Computed properties of Pt3BiSb2 (Cmcm)

The starting structure is a guess, made by putting other elements into another crystal's structure, and relaxing or resizing it with learned potentials.

r2SCAN: meta-GGA DFT (our DFT code), gave the structure
HSE06: hybrid DFT (our DFT code), relaxed for itself
MACE-MPA-0: machine-learned potential, relaxed for itself
SOGGA11: plane-wave DFT (VASP), relaxed for itself

Computing times, on virtual CPUs of a shared AMD EPYC server
Method | k-points | One run
r2SCAN (our DFT code) | 5×5×6 | 95 s on 1 CPU
r2SCAN (VASP) | 5×5×6 | not given
SOGGA11 (VASP) | 5×5×6 | not given
r2SCAN+rVV10+SOC (our DFT code) | 5×5×6 | 63 s on 4 CPUs
HSE06 (our DFT code) | 5×5×6 | 70 s on 8 CPUs
MACE-MPA-0 | n/a | under 1 s on 1 CPU
One run is the wall time to compute the 12-atom cell from scratch, at fixed geometry with those k-points, plus any analysis of its bands, orbitals and charges, which differs between methods.

HSE06 tends to make a metal's bands too wide and its moments too large, so a GGA is often nearer to measurement. SOGGA11 is a GGA of the Minnesota family, which keeps the gradient expansion to second order and was otherwise fitted to molecules. The density of states is a broadened average over interpolated bands, and can be 20% or more from the value at the Fermi level itself.

The crystal is orthorhombic (Cmcm). Its primitive cell in fractional coordinates:
a, b, c = 7.357, 7.357, 5.535 Å; α, β, γ = 90°, 90°, 59.87°
Sb 0.3346 0.9908 0.25
Sb 0.6654 0.0092 0.75
Sb 0.9908 0.3346 0.75
Sb 0.0092 0.6654 0.25
Pt 0 0 0
Pt 0 0 0.5
Pt 0.3196 0.3196 0
Pt 0.6804 0.6804 0
Pt 0.6804 0.6804 0.5
Pt 0.3196 0.3196 0.5
Bi 0.6588 0.3412 0.25
Bi 0.3412 0.6588 0.75

At 0 K, MACE-MPA-0 finds no imaginary vibration in a supercell of 24 atoms.

Formation energy (eV/atom): r2SCAN gives −0.382, HSE06 gives −0.487, MACE-MPA-0 gives −0.401, SOGGA11 gives −0.438
Volume per atom (Å³): r2SCAN gives 21.59, HSE06 gives 21.32, MACE-MPA-0 gives 22.15, SOGGA11 gives 21.39
Bulk modulus (GPa): MACE-MPA-0 gives 117
Density of states within 0.4 eV of E_F (states/eV per atom): r2SCAN gives 0.44, HSE06 gives 0.38, SOGGA11 gives 0.45

It has no band gap in r2SCAN. It has none in HSE06 either.